Relaxed structures from a DFT study of interstitial H at the threading edge (a-type) dislocation in SiC (P63mc)

They can include metastable forms and reference structures, such as a clean host or a free molecule. Learned potentials proposed many of the starting structures, and made any amorphous part.

The defect in the perfect supercell (C240HSi240, charge +1), relaxed in r2SCAN:
481
Lattice="15.3883 -15.992 0 15.3883 15.992 0 0 0 10.0766" pbc="T T T"
Si 15.401 -15.961 0.001
Si 13.85 -13.317 0
Si 16.931 -13.316 -0.001
Si 12.31 -10.657 -0.001
Si 15.388 -10.656 -0.001
Si 18.466 -10.658 -0.001
Si 16.926 -7.994 -0.001
Si 20.002 -7.996 -0.001
Si 18.465 -5.33 -0.001
Si 21.54 -5.332 0
Si 24.606 -5.339 0.003
Si 20.005 -2.665 -0.001
Si 23.081 -2.666 0.001
Si 26.155 -2.662 0.011
Si 3.084 0.006 -0.001
Si 21.543 0.001 0
Si 24.621 0.002 0.001
Si 27.698 0.017 0.002
Si 23.082 2.667 -0.001
Si 26.16 2.671 0
Si 6.153 5.329 -0.001
Si 9.227 5.321 -0.001
Si 12.309 5.321 -0.001
Si 7.687 7.991 0
Si 10.752 7.969 0.002
Si 13.85 7.975 0.002
Si 12.237 10.552 0.046
Si 15.403 10.652 0.022
Si 16.944 13.336 0.002
Si 13.907 13.444 0.045
C 15.391 -15.985 1.888
C 13.85 -13.323 1.888
C 16.929 -13.323 1.888
C 12.31 -10.659 1.888
C 15.388 -10.659 1.888
C 18.466 -10.659 1.888
C 7.692 -7.995 1.887
C 10.77 -7.995 1.887
C 13.849 -7.995 1.887
C 16.927 -7.995 1.888
C 20.004 -7.995 1.888
C 6.153 -5.33 1.886
C 9.231 -5.33 1.887
C 12.31 -5.33 1.887
C 15.388 -5.33 1.887
C 18.466 -5.33 1.888
C 21.543 -5.331 1.888
C 24.62 -5.333 1.89
C 4.617 -2.664 1.887
C 7.694 -2.665 1.887
C 10.772 -2.666 1.887
C 13.85 -2.666 1.887
C 16.928 -2.665 1.887
C 20.006 -2.665 1.888
C 23.084 -2.666 1.889
C 26.162 -2.666 1.891
C 3.079 0.002 1.887
C 6.156 0 1.887
C 9.233 -0.001 1.887
C 12.311 -0.001 1.887
C 15.389 -0.001 1.887
C 18.467 0 1.887
C 21.545 0 1.888
C 24.623 0 1.889
C 27.7 0.003 1.889
C 4.617 2.666 1.887
C 7.694 2.664 1.887
C 10.772 2.663 1.887
C 13.85 2.663 1.887
C 16.927 2.664 1.887
C 20.005 2.666 1.887
C 23.082 2.666 1.888
C 26.16 2.667 1.888
C 6.155 5.33 1.888
C 9.231 5.327 1.888
C 12.31 5.327 1.887
C 15.388 5.328 1.887
C 18.464 5.331 1.886
C 21.542 5.331 1.887
C 24.62 5.332 1.887
C 7.693 7.994 1.889
C 10.768 7.989 1.889
C 13.848 7.99 1.887
C 16.922 7.997 1.884
C 20.002 7.997 1.886
C 12.31 10.651 1.898
C 15.376 10.668 1.886
C 18.462 10.664 1.884
C 13.858 13.333 1.897
C 16.93 13.33 1.887
Si 15.391 -14.204 2.521
Si 13.849 -11.544 2.519
Si 16.927 -11.544 2.519
Si 9.232 -8.883 2.518
Si 12.31 -8.881 2.519
Si 15.387 -8.881 2.519
Si 18.465 -8.883 2.519
Si 21.54 -8.886 2.52
Si 7.694 -6.219 2.518
Si 10.771 -6.218 2.518
Si 13.849 -6.218 2.518
Si 16.926 -6.218 2.519
Si 20.002 -6.219 2.519
Si 23.076 -6.223 2.521
Si 6.158 -3.553 2.518
Si 9.234 -3.554 2.518
Si 12.311 -3.554 2.518
Si 15.388 -3.554 2.518
Si 18.465 -3.554 2.519
Si 21.541 -3.554 2.52
Si 24.616 -3.555 2.523
Si 1.544 -0.881 2.52
Si 4.62 -0.886 2.518
Si 7.696 -0.889 2.518
Si 10.773 -0.89 2.518
Si 13.85 -0.89 2.518
Si 16.928 -0.889 2.519
Si 20.004 -0.889 2.519
Si 23.081 -0.887 2.52
Si 26.159 -0.883 2.523
Si 29.241 -0.868 2.528
Si 3.08 1.781 2.519
Si 6.156 1.777 2.519
Si 9.233 1.774 2.518
Si 12.311 1.774 2.518
Si 15.389 1.774 2.518
Si 18.466 1.776 2.519
Si 21.543 1.778 2.519
Si 24.62 1.78 2.52
Si 27.698 1.785 2.521
Si 4.616 4.443 2.519
Si 7.691 4.439 2.519
Si 10.77 4.437 2.519
Si 13.849 4.436 2.518
Si 16.928 4.438 2.518
Si 20.005 4.442 2.518
Si 23.082 4.444 2.518
Si 26.159 4.446 2.519
Si 9.226 7.1 2.521
Si 12.307 7.098 2.52
Si 15.389 7.099 2.519
Si 18.467 7.106 2.517
Si 21.544 7.108 2.518
Si 10.755 9.76 2.529
Si 13.85 9.758 2.525
Si 16.932 9.769 2.514
Si 20.006 9.772 2.517
Si 12.307 12.441 2.518
Si 15.4 12.445 2.525
Si 18.472 12.441 2.519
C 15.389 -14.211 4.414
C 13.849 -11.547 4.414
C 16.927 -11.547 4.413
C 9.232 -8.884 4.413
C 12.31 -8.883 4.413
C 15.388 -8.883 4.413
C 18.466 -8.883 4.413
C 21.543 -8.885 4.414
C 7.693 -6.219 4.412
C 10.771 -6.218 4.413
C 13.849 -6.218 4.413
C 16.927 -6.218 4.413
C 20.005 -6.219 4.414
C 23.082 -6.22 4.415
C 6.155 -3.554 4.412
C 9.233 -3.554 4.412
C 12.311 -3.554 4.413
C 15.389 -3.553 4.413
C 18.467 -3.554 4.413
C 21.545 -3.554 4.414
C 24.623 -3.555 4.417
C 1.54 -0.886 4.413
C 4.617 -0.888 4.413
C 7.694 -0.889 4.413
C 10.772 -0.889 4.413
C 13.85 -0.889 4.413
C 16.928 -0.889 4.413
C 20.006 -0.889 4.414
C 23.084 -0.889 4.415
C 26.162 -0.889 4.416
C 29.24 -0.884 4.415
C 3.078 1.779 4.413
C 6.155 1.777 4.413
C 9.232 1.776 4.413
C 12.311 1.776 4.413
C 15.389 1.776 4.413
C 18.466 1.776 4.413
C 21.544 1.777 4.413
C 24.622 1.777 4.414
C 27.699 1.779 4.415
C 4.616 4.443 4.413
C 7.693 4.441 4.413
C 10.771 4.44 4.413
C 13.849 4.44 4.413
C 16.927 4.441 4.412
C 20.004 4.442 4.412
C 23.082 4.443 4.413
C 26.16 4.443 4.413
C 9.231 7.105 4.414
C 12.309 7.105 4.413
C 15.388 7.105 4.412
C 18.464 7.107 4.412
C 21.542 7.108 4.412
C 10.769 9.768 4.416
C 13.851 9.769 4.412
C 16.928 9.772 4.406
C 20.003 9.774 4.412
C 12.315 12.436 4.41
C 15.392 12.438 4.412
C 18.467 12.439 4.412
Si 13.85 -13.321 5.038
Si 16.93 -13.321 5.037
Si 12.31 -10.658 5.037
Si 15.388 -10.658 5.037
Si 18.466 -10.659 5.037
Si 7.694 -7.995 5.036
Si 10.771 -7.994 5.037
Si 13.849 -7.994 5.037
Si 16.926 -7.994 5.037
Si 20.003 -7.996 5.038
Si 6.157 -5.33 5.036
Si 9.233 -5.33 5.036
Si 12.31 -5.33 5.037
Si 15.388 -5.33 5.037
Si 18.465 -5.33 5.037
Si 21.541 -5.331 5.038
Si 24.616 -5.333 5.038
Si 4.621 -2.663 5.036
Si 7.696 -2.665 5.036
Si 10.773 -2.666 5.037
Si 13.85 -2.666 5.037
Si 16.927 -2.666 5.037
Si 20.004 -2.665 5.038
Si 23.08 -2.664 5.038
Si 26.16 -2.665 5.037
Si 0.005 0.008 5.037
Si 3.082 0.004 5.037
Si 6.158 0.001 5.037
Si 9.234 -0.001 5.037
Si 12.311 -0.002 5.037
Si 15.389 -0.002 5.037
Si 18.466 -0.001 5.037
Si 21.542 0.001 5.037
Si 24.619 0.002 5.038
Si 27.698 0.006 5.038
Si 4.618 2.667 5.037
Si 7.694 2.663 5.037
Si 10.772 2.661 5.037
Si 13.85 2.661 5.037
Si 16.927 2.662 5.037
Si 20.004 2.665 5.037
Si 23.081 2.666 5.037
Si 26.159 2.669 5.038
Si 6.154 5.33 5.037
Si 9.231 5.325 5.037
Si 12.31 5.324 5.037
Si 15.389 5.324 5.036
Si 18.466 5.328 5.036
Si 21.543 5.331 5.037
Si 24.62 5.332 5.037
Si 7.691 7.993 5.038
Si 10.768 7.987 5.037
Si 13.849 7.987 5.035
Si 16.928 7.992 5.034
Si 20.005 7.995 5.035
Si 12.308 10.655 5.027
Si 15.395 10.657 5.022
Si 18.469 10.662 5.034
Si 13.853 13.332 5.027
Si 16.934 13.331 5.034
C 13.85 -13.324 6.926
C 16.928 -13.323 6.926
C 12.31 -10.66 6.926
C 15.388 -10.659 6.926
C 18.466 -10.66 6.926
C 7.692 -7.996 6.925
C 10.771 -7.995 6.925
C 13.849 -7.995 6.926
C 16.927 -7.995 6.926
C 20.005 -7.996 6.926
C 6.154 -5.33 6.925
C 9.232 -5.33 6.925
C 12.31 -5.33 6.925
C 15.388 -5.33 6.926
C 18.467 -5.33 6.926
C 21.545 -5.331 6.927
C 24.622 -5.334 6.928
C 4.617 -2.665 6.924
C 7.694 -2.666 6.925
C 10.772 -2.666 6.925
C 13.85 -2.666 6.925
C 16.928 -2.666 6.926
C 20.007 -2.666 6.926
C 23.085 -2.666 6.928
C 26.166 -2.668 6.931
C 0.002 0.005 6.925
C 3.079 0.002 6.926
C 6.156 0 6.925
C 9.233 -0.001 6.925
C 12.311 -0.001 6.925
C 15.389 -0.001 6.925
C 18.467 -0.001 6.926
C 21.545 0 6.926
C 24.623 -0.001 6.927
C 27.702 0.002 6.928
C 4.617 2.666 6.926
C 7.694 2.664 6.925
C 10.771 2.663 6.925
C 13.85 2.663 6.925
C 16.928 2.664 6.925
C 20.005 2.665 6.926
C 23.083 2.665 6.926
C 26.161 2.666 6.926
C 6.155 5.33 6.926
C 9.231 5.328 6.926
C 12.31 5.327 6.926
C 15.388 5.328 6.924
C 18.465 5.331 6.925
C 21.543 5.331 6.925
C 24.621 5.331 6.926
C 7.693 7.994 6.926
C 10.77 7.991 6.926
C 13.849 7.992 6.925
C 16.925 7.996 6.924
C 20.003 7.997 6.925
C 12.314 10.655 6.921
C 15.401 10.653 6.912
C 18.465 10.662 6.924
C 13.857 13.328 6.92
C 16.93 13.329 6.925
Si 26.157 -4.449 7.55
Si 27.703 -1.77 7.549
Si 12.308 8.871 7.545
Si 15.388 8.877 7.548
Si 13.871 11.538 7.474
Si 16.933 11.553 7.548
Si 15.399 14.225 7.545
Si 12.31 -12.434 7.557
Si 15.39 -12.433 7.557
Si 18.468 -12.434 7.557
Si 10.771 -9.771 7.557
Si 13.849 -9.77 7.557
Si 16.927 -9.77 7.557
Si 20.004 -9.772 7.557
Si 9.232 -7.107 7.556
Si 12.31 -7.106 7.557
Si 15.388 -7.106 7.557
Si 18.465 -7.107 7.557
Si 21.541 -7.108 7.557
Si 4.619 -4.441 7.554
Si 7.695 -4.442 7.556
Si 10.772 -4.442 7.556
Si 13.849 -4.442 7.557
Si 16.927 -4.442 7.557
Si 20.003 -4.442 7.557
Si 23.079 -4.442 7.557
Si 3.085 -1.773 7.555
Si 6.159 -1.776 7.556
Si 9.234 -1.778 7.556
Si 12.311 -1.778 7.556
Si 15.389 -1.778 7.557
Si 18.466 -1.777 7.557
Si 21.543 -1.776 7.558
Si 24.621 -1.776 7.557
Si 1.545 0.896 7.555
Si 4.62 0.891 7.556
Si 7.696 0.887 7.556
Si 10.773 0.885 7.556
Si 13.85 0.885 7.556
Si 16.928 0.886 7.557
Si 20.004 0.888 7.557
Si 23.081 0.889 7.557
Si 26.159 0.892 7.557
Si 29.24 0.896 7.556
Si 9.232 3.549 7.556
Si 12.311 3.548 7.556
Si 15.389 3.549 7.556
Si 6.156 3.553 7.557
Si 18.466 3.552 7.556
Si 21.543 3.554 7.557
Si 24.62 3.556 7.557
Si 7.692 6.216 7.557
Si 10.769 6.21 7.555
Si 13.85 6.209 7.555
Si 16.927 6.215 7.554
Si 20.005 6.218 7.556
Si 23.082 6.22 7.556
Si 9.229 8.879 7.557
Si 18.467 8.883 7.554
Si 21.544 8.885 7.556
H 12.855 12.119 9.332
C 4.608 -4.44 9.449
C 3.083 -1.774 9.45
C 13.85 6.212 9.45
C 16.921 6.224 9.45
C 12.304 8.847 9.446
C 15.369 8.901 9.448
C 18.459 8.888 9.449
C 13.816 11.571 9.405
C 16.902 11.557 9.448
C 15.417 14.24 9.445
C 12.31 -12.436 9.452
C 15.389 -12.435 9.452
C 18.469 -12.434 9.451
C 10.77 -9.772 9.451
C 13.849 -9.771 9.452
C 16.927 -9.771 9.452
C 20.005 -9.772 9.452
C 9.231 -7.107 9.451
C 12.309 -7.107 9.451
C 15.388 -7.107 9.451
C 18.466 -7.107 9.452
C 21.543 -7.108 9.452
C 26.169 -4.456 9.458
C 7.69 -4.442 9.45
C 10.77 -4.443 9.451
C 13.849 -4.442 9.451
C 16.927 -4.442 9.451
C 20.006 -4.442 9.452
C 23.083 -4.443 9.452
C 6.156 -1.777 9.45
C 9.233 -1.778 9.451
C 12.311 -1.778 9.451
C 15.389 -1.778 9.451
C 18.468 -1.777 9.452
C 21.547 -1.777 9.452
C 24.628 -1.78 9.453
C 27.715 -1.778 9.458
C 1.547 0.899 9.45
C 4.619 0.89 9.451
C 7.695 0.887 9.451
C 10.772 0.886 9.451
C 13.85 0.886 9.451
C 16.928 0.887 9.451
C 20.006 0.889 9.452
C 23.084 0.887 9.452
C 26.161 0.889 9.452
C 29.24 0.893 9.452
C 9.232 3.549 9.451
C 12.311 3.55 9.451
C 6.156 3.553 9.451
C 15.389 3.551 9.451
C 18.465 3.556 9.451
C 21.543 3.554 9.451
C 24.621 3.554 9.452
C 7.693 6.217 9.452
C 10.768 6.207 9.45
C 20.002 6.221 9.45
C 23.081 6.22 9.451
C 9.231 8.88 9.453
C 21.54 8.885 9.45
Si 7.693 -7.995 10.075
Si 10.771 -7.994 10.075
Si 13.849 -7.994 10.075
Si 6.153 -5.331 10.074
Si 9.232 -5.331 10.075
Si 12.31 -5.33 10.075
Si 15.388 -5.33 10.075
Si 4.622 -2.663 10.075
Si 7.696 -2.666 10.075
Si 10.772 -2.666 10.075
Si 13.85 -2.666 10.075
Si 16.927 -2.666 10.075
Si 6.158 0 10.075
Si 9.234 -0.002 10.075
Si 12.311 -0.003 10.075
Si 15.389 -0.002 10.075
Si 18.466 -0.001 10.075
Si 4.618 2.668 10.075
Si 7.693 2.662 10.075
Si 10.771 2.66 10.075
Si 13.85 2.661 10.075
Si 16.928 2.663 10.075
Si 20.005 2.666 10.075
Si 15.389 5.323 10.075
Si 18.465 5.332 10.074
Si 21.543 5.331 10.075
Si 24.621 5.333 10.075
Si 16.926 7.997 10.074
Si 20.005 7.996 10.074
Si 18.463 10.66 10.074

The defect in the perfect supercell (C240HSi240, net moment 1 μB), relaxed in r2SCAN:
481
Lattice="15.3883 -15.992 0 15.3883 15.992 0 0 0 10.0766" pbc="T T T"
Si 6.164 -5.328 0
Si 4.62 -2.663 0
Si 13.85 2.666 -0.001
Si 12.315 5.332 0.002
Si 15.4 5.319 0.003
Si 18.472 5.328 0
Si 10.768 7.999 0.002
Si 13.89 7.971 0.02
Si 16.947 7.988 0.003
Si 20.014 7.997 0.001
Si 15.433 10.643 0.02
Si 18.486 10.662 0.003
Si 13.847 13.332 0.002
Si 16.931 13.326 0.002
Si 12.856 10.349 0.23
C 13.85 -13.325 1.884
C 16.927 -13.325 1.885
C 12.312 -10.659 1.884
C 15.388 -10.66 1.884
C 18.465 -10.66 1.884
C 7.698 -7.994 1.887
C 10.774 -7.994 1.886
C 13.849 -7.994 1.885
C 16.925 -7.995 1.884
C 20.002 -7.995 1.883
C 6.163 -5.329 1.889
C 9.236 -5.328 1.887
C 12.311 -5.328 1.886
C 15.385 -5.329 1.884
C 18.46 -5.329 1.883
C 21.534 -5.328 1.879
C 24.615 -5.327 1.875
C 4.62 -2.663 1.889
C 7.696 -2.663 1.887
C 10.772 -2.663 1.886
C 13.848 -2.663 1.886
C 16.924 -2.663 1.884
C 19.999 -2.663 1.881
C 23.076 -2.66 1.877
C 26.155 -2.66 1.875
C 0 0.001 1.886
C 3.079 0.003 1.887
C 6.156 0.003 1.887
C 9.233 0.003 1.887
C 12.31 0.002 1.887
C 15.387 0.001 1.886
C 18.465 0.001 1.884
C 21.54 0.004 1.882
C 24.616 0.008 1.879
C 27.699 0.003 1.881
C 4.617 2.668 1.886
C 7.694 2.668 1.886
C 10.771 2.667 1.888
C 13.85 2.666 1.888
C 16.93 2.663 1.888
C 20.006 2.667 1.885
C 23.081 2.671 1.884
C 26.16 2.669 1.883
C 6.155 5.333 1.884
C 9.233 5.333 1.887
C 12.312 5.329 1.89
C 15.398 5.323 1.891
C 18.472 5.329 1.889
C 21.547 5.333 1.887
C 24.623 5.333 1.885
C 7.693 7.997 1.881
C 10.776 7.999 1.888
C 13.864 7.97 1.912
C 16.937 7.993 1.894
C 20.012 7.997 1.889
C 15.421 10.665 1.912
C 18.481 10.661 1.892
C 13.852 13.325 1.888
C 16.932 13.33 1.89
C 12.321 10.658 1.958
Si 15.388 -14.214 2.516
Si 13.85 -11.548 2.515
Si 16.927 -11.549 2.516
Si 9.236 -8.882 2.517
Si 12.311 -8.883 2.516
Si 15.387 -8.883 2.515
Si 18.464 -8.884 2.515
Si 21.541 -8.883 2.514
Si 7.699 -6.217 2.519
Si 10.773 -6.217 2.517
Si 13.848 -6.218 2.516
Si 16.923 -6.218 2.515
Si 19.998 -6.218 2.513
Si 23.073 -6.218 2.508
Si 6.158 -3.552 2.519
Si 9.234 -3.551 2.518
Si 12.31 -3.552 2.517
Si 15.386 -3.552 2.516
Si 18.461 -3.552 2.514
Si 21.538 -3.551 2.51
Si 24.615 -3.549 2.506
Si 1.541 -0.886 2.518
Si 4.618 -0.886 2.519
Si 7.695 -0.886 2.518
Si 10.772 -0.886 2.518
Si 13.848 -0.886 2.517
Si 16.925 -0.887 2.516
Si 20.002 -0.886 2.514
Si 23.079 -0.883 2.511
Si 26.157 -0.879 2.508
Si 29.238 -0.886 2.516
Si 3.078 1.779 2.517
Si 6.156 1.779 2.517
Si 9.233 1.779 2.518
Si 12.311 1.779 2.518
Si 15.389 1.778 2.518
Si 18.468 1.777 2.517
Si 21.544 1.78 2.515
Si 24.62 1.784 2.514
Si 27.699 1.78 2.514
Si 4.616 4.444 2.516
Si 7.694 4.445 2.517
Si 10.772 4.443 2.519
Si 13.853 4.443 2.521
Si 16.934 4.438 2.521
Si 20.009 4.443 2.518
Si 23.084 4.446 2.516
Si 26.161 4.445 2.515
Si 9.232 7.11 2.516
Si 12.317 7.102 2.527
Si 15.402 7.094 2.532
Si 18.475 7.106 2.521
Si 21.549 7.109 2.519
Si 10.765 9.773 2.517
Si 13.887 9.754 2.54
Si 16.948 9.772 2.532
Si 20.015 9.773 2.521
Si 12.309 12.447 2.517
Si 15.399 12.439 2.527
Si 18.47 12.439 2.521
C 15.388 -14.214 4.411
C 13.85 -11.548 4.41
C 16.927 -11.549 4.41
C 9.235 -8.882 4.411
C 12.311 -8.883 4.41
C 15.387 -8.884 4.41
C 18.463 -8.884 4.409
C 21.541 -8.883 4.409
C 7.698 -6.217 4.413
C 10.773 -6.217 4.412
C 13.848 -6.218 4.41
C 16.923 -6.218 4.409
C 19.998 -6.218 4.407
C 23.072 -6.219 4.399
C 6.157 -3.552 4.414
C 9.234 -3.551 4.413
C 12.31 -3.552 4.412
C 15.386 -3.552 4.41
C 18.462 -3.552 4.408
C 21.539 -3.551 4.405
C 24.616 -3.549 4.399
C 1.539 -0.887 4.414
C 4.617 -0.887 4.413
C 7.695 -0.886 4.413
C 10.772 -0.886 4.412
C 13.849 -0.886 4.412
C 16.926 -0.887 4.411
C 20.003 -0.886 4.408
C 23.08 -0.884 4.405
C 26.157 -0.878 4.399
C 29.237 -0.886 4.411
C 3.078 1.778 4.412
C 6.156 1.779 4.412
C 9.233 1.78 4.413
C 12.311 1.78 4.413
C 15.389 1.779 4.413
C 18.467 1.778 4.412
C 21.544 1.78 4.409
C 24.62 1.784 4.407
C 27.699 1.78 4.408
C 4.616 4.444 4.411
C 7.694 4.445 4.412
C 10.773 4.445 4.414
C 13.852 4.445 4.416
C 16.932 4.441 4.415
C 20.009 4.443 4.413
C 23.084 4.446 4.41
C 26.161 4.445 4.41
C 9.232 7.111 4.411
C 12.312 7.11 4.42
C 15.398 7.105 4.423
C 18.474 7.106 4.415
C 21.548 7.109 4.413
C 10.767 9.776 4.412
C 13.861 9.769 4.439
C 16.937 9.77 4.423
C 20.011 9.774 4.416
C 12.307 12.444 4.412
C 15.389 12.439 4.42
C 18.468 12.439 4.416
Si 13.849 -13.325 5.034
Si 16.927 -13.325 5.035
Si 12.311 -10.659 5.034
Si 15.388 -10.66 5.034
Si 18.465 -10.66 5.034
Si 7.698 -7.994 5.037
Si 10.773 -7.994 5.035
Si 13.849 -7.994 5.034
Si 16.925 -7.995 5.033
Si 20.001 -7.995 5.032
Si 23.079 -7.994 5.031
Si 6.16 -5.329 5.038
Si 9.235 -5.328 5.036
Si 12.31 -5.329 5.035
Si 15.385 -5.329 5.034
Si 18.46 -5.329 5.032
Si 21.535 -5.329 5.027
Si 24.608 -5.329 5.017
Si 4.618 -2.663 5.038
Si 7.695 -2.663 5.037
Si 10.772 -2.663 5.036
Si 13.848 -2.663 5.035
Si 16.924 -2.663 5.034
Si 20 -2.663 5.031
Si 23.077 -2.661 5.027
Si 26.154 -2.652 5.017
Si 0 0.001 5.035
Si 3.078 0.002 5.037
Si 6.156 0.002 5.037
Si 9.233 0.003 5.037
Si 12.31 0.003 5.036
Si 15.387 0.002 5.036
Si 18.465 0.002 5.034
Si 21.541 0.004 5.031
Si 24.618 0.008 5.027
Si 27.697 0.004 5.031
Si 4.616 2.667 5.035
Si 7.694 2.668 5.036
Si 10.772 2.668 5.037
Si 13.85 2.668 5.038
Si 16.929 2.666 5.037
Si 20.006 2.667 5.035
Si 23.082 2.671 5.033
Si 26.16 2.669 5.032
Si 6.154 5.333 5.034
Si 9.233 5.333 5.036
Si 12.312 5.333 5.041
Si 15.394 5.329 5.042
Si 18.471 5.33 5.038
Si 21.546 5.333 5.036
Si 24.623 5.334 5.035
Si 10.771 7.999 5.037
Si 13.857 7.993 5.048
Si 16.937 7.993 5.043
Si 20.011 7.997 5.039
Si 12.31 10.664 5.04
Si 15.397 10.66 5.048
Si 18.473 10.662 5.042
Si 13.849 13.329 5.037
Si 16.929 13.328 5.041
C 13.849 -13.325 6.922
C 16.927 -13.326 6.923
C 12.311 -10.659 6.923
C 15.388 -10.66 6.923
C 18.465 -10.66 6.923
C 7.697 -7.993 6.925
C 10.773 -7.994 6.924
C 13.849 -7.994 6.923
C 16.924 -7.995 6.922
C 20.001 -7.995 6.921
C 23.079 -7.992 6.92
C 6.159 -5.328 6.926
C 9.235 -5.328 6.925
C 12.31 -5.329 6.924
C 15.385 -5.329 6.922
C 18.458 -5.33 6.92
C 21.53 -5.329 6.915
C 24.595 -5.328 6.896
C 4.618 -2.663 6.927
C 7.695 -2.663 6.926
C 10.772 -2.663 6.925
C 13.847 -2.663 6.924
C 16.923 -2.663 6.922
C 19.998 -2.663 6.92
C 23.073 -2.659 6.917
C 26.147 -2.642 6.896
C -0.001 0.001 6.924
C 3.078 0.002 6.926
C 6.156 0.003 6.925
C 9.233 0.003 6.925
C 12.31 0.003 6.925
C 15.387 0.002 6.924
C 18.464 0.002 6.922
C 21.54 0.005 6.92
C 24.615 0.013 6.915
C 27.696 0.003 6.92
C 4.616 2.667 6.924
C 7.694 2.669 6.925
C 10.772 2.668 6.926
C 13.85 2.668 6.927
C 16.928 2.666 6.925
C 20.005 2.668 6.923
C 23.081 2.672 6.921
C 26.16 2.67 6.921
C 6.155 5.333 6.923
C 9.233 5.335 6.925
C 12.312 5.334 6.93
C 15.392 5.33 6.93
C 18.47 5.331 6.927
C 21.546 5.334 6.924
C 24.623 5.334 6.923
C 10.771 8.001 6.927
C 13.853 7.996 6.934
C 16.937 7.994 6.928
C 20.01 7.998 6.927
C 12.294 10.673 6.946
C 15.392 10.662 6.934
C 18.472 10.662 6.93
C 13.847 13.328 6.926
C 16.928 13.327 6.93
Si 19.993 -4.44 7.55
Si 23.062 -4.437 7.543
Si 26.114 -4.414 7.501
Si 21.535 -1.771 7.55
Si 24.608 -1.76 7.543
Si 27.692 -1.775 7.547
Si 9.229 8.892 7.547
Si 12.311 -12.436 7.553
Si 15.388 -12.437 7.554
Si 18.465 -12.437 7.554
Si 10.773 -9.77 7.554
Si 13.849 -9.771 7.554
Si 16.926 -9.772 7.553
Si 20.003 -9.771 7.553
Si 9.235 -7.105 7.556
Si 12.311 -7.105 7.555
Si 15.386 -7.106 7.554
Si 18.462 -7.106 7.552
Si 21.538 -7.105 7.55
Si 4.622 -4.44 7.559
Si 7.697 -4.439 7.557
Si 10.772 -4.439 7.556
Si 13.847 -4.44 7.554
Si 16.921 -4.44 7.553
Si 3.079 -1.775 7.559
Si 6.157 -1.774 7.557
Si 9.233 -1.774 7.556
Si 12.31 -1.774 7.556
Si 15.385 -1.774 7.555
Si 18.461 -1.774 7.553
Si 1.539 0.889 7.555
Si 4.617 0.891 7.556
Si 7.694 0.891 7.556
Si 10.772 0.891 7.556
Si 13.849 0.891 7.556
Si 16.926 0.89 7.555
Si 20.002 0.892 7.553
Si 23.076 0.898 7.55
Si 26.157 0.894 7.55
Si 29.237 0.89 7.553
Si 6.155 3.556 7.555
Si 9.233 3.557 7.556
Si 12.311 3.556 7.559
Si 15.39 3.553 7.559
Si 18.467 3.555 7.557
Si 21.543 3.559 7.554
Si 24.621 3.558 7.553
Si 7.693 6.222 7.553
Si 10.772 6.223 7.558
Si 13.854 6.217 7.565
Si 16.932 6.218 7.56
Si 20.008 6.221 7.558
Si 23.084 6.222 7.556
Si 12.311 8.888 7.557
Si 15.4 8.881 7.559
Si 18.473 8.885 7.56
Si 21.548 8.887 7.558
Si 13.849 11.551 7.557
Si 16.934 11.55 7.565
Si 15.388 14.216 7.558
C 12.311 -12.436 9.448
C 15.388 -12.437 9.448
C 18.466 -12.437 9.449
C 10.773 -9.77 9.449
C 13.85 -9.771 9.448
C 16.926 -9.772 9.448
C 20.003 -9.772 9.448
C 12.311 -7.105 9.449
C 15.386 -7.106 9.448
C 18.462 -7.106 9.447
C 21.537 -7.105 9.445
C 13.847 -4.44 9.449
C 16.918 -4.44 9.447
C 19.983 -4.438 9.444
C 23.03 -4.432 9.439
C 25.936 -4.312 9.36
C 15.384 -1.775 9.449
C 18.458 -1.774 9.447
C 21.528 -1.767 9.444
C 27.689 -1.779 9.445
C 24.588 -1.736 9.439
C 16.926 0.888 9.45
C 19.999 0.893 9.448
C 23.07 0.906 9.445
C 26.156 0.894 9.445
C 29.237 0.889 9.447
C 6.155 3.557 9.45
C 21.541 3.561 9.449
C 24.621 3.558 9.448
C 7.694 6.223 9.448
C 12.326 8.822 9.441
C 9.231 8.897 9.445
C 15.419 8.869 9.448
C 13.914 11.571 9.441
C 9.236 -7.105 9.45
C 4.63 -4.439 9.454
C 7.7 -4.439 9.451
C 10.773 -4.439 9.45
C 3.08 -1.774 9.453
C 6.158 -1.774 9.452
C 9.234 -1.774 9.451
C 12.309 -1.774 9.45
C 1.539 0.89 9.45
C 4.617 0.891 9.451
C 7.695 0.892 9.451
C 10.771 0.891 9.451
C 13.848 0.89 9.451
C 15.393 3.546 9.453
C 9.233 3.557 9.451
C 12.311 3.555 9.453
C 18.467 3.553 9.451
C 10.772 6.223 9.453
C 13.866 6.199 9.458
C 16.936 6.213 9.455
C 20.009 6.221 9.452
C 23.085 6.222 9.45
C 18.479 8.885 9.455
C 21.551 8.887 9.452
C 16.956 11.549 9.458
C 15.388 14.216 9.453
H 11.429 11.167 9.728
Si 13.849 -13.325 10.072
Si 16.927 -13.325 10.073
Si 12.311 -10.659 10.072
Si 15.388 -10.66 10.072
Si 18.465 -10.66 10.072
Si 7.699 -7.993 10.075
Si 10.774 -7.994 10.073
Si 13.849 -7.994 10.072
Si 16.924 -7.995 10.072
Si 20 -7.995 10.07
Si 23.078 -7.993 10.069
Si 9.236 -5.328 10.075
Si 12.31 -5.328 10.073
Si 15.383 -5.329 10.072
Si 18.453 -5.329 10.07
Si 21.514 -5.327 10.067
Si 24.547 -5.322 10.067
Si 7.696 -2.662 10.075
Si 10.772 -2.663 10.074
Si 13.847 -2.663 10.073
Si 16.921 -2.663 10.072
Si 19.994 -2.662 10.069
Si 23.062 -2.653 10.065
Si 26.117 -2.603 10.067
Si 0.001 0.001 10.074
Si 3.079 0.002 10.075
Si 6.156 0.003 10.075
Si 9.233 0.003 10.075
Si 12.31 0.002 10.075
Si 15.386 0.002 10.074
Si 18.463 0.002 10.072
Si 21.536 0.008 10.07
Si 24.605 0.025 10.068
Si 27.696 0.004 10.069
Si 4.617 2.668 10.074
Si 7.694 2.668 10.074
Si 10.772 2.668 10.075
Si 16.93 2.662 10.075
Si 20.004 2.668 10.073
Si 23.078 2.676 10.071
Si 26.16 2.67 10.071
Si 6.155 5.333 10.072
Si 9.234 5.333 10.074
Si 21.546 5.335 10.074
Si 24.623 5.334 10.073
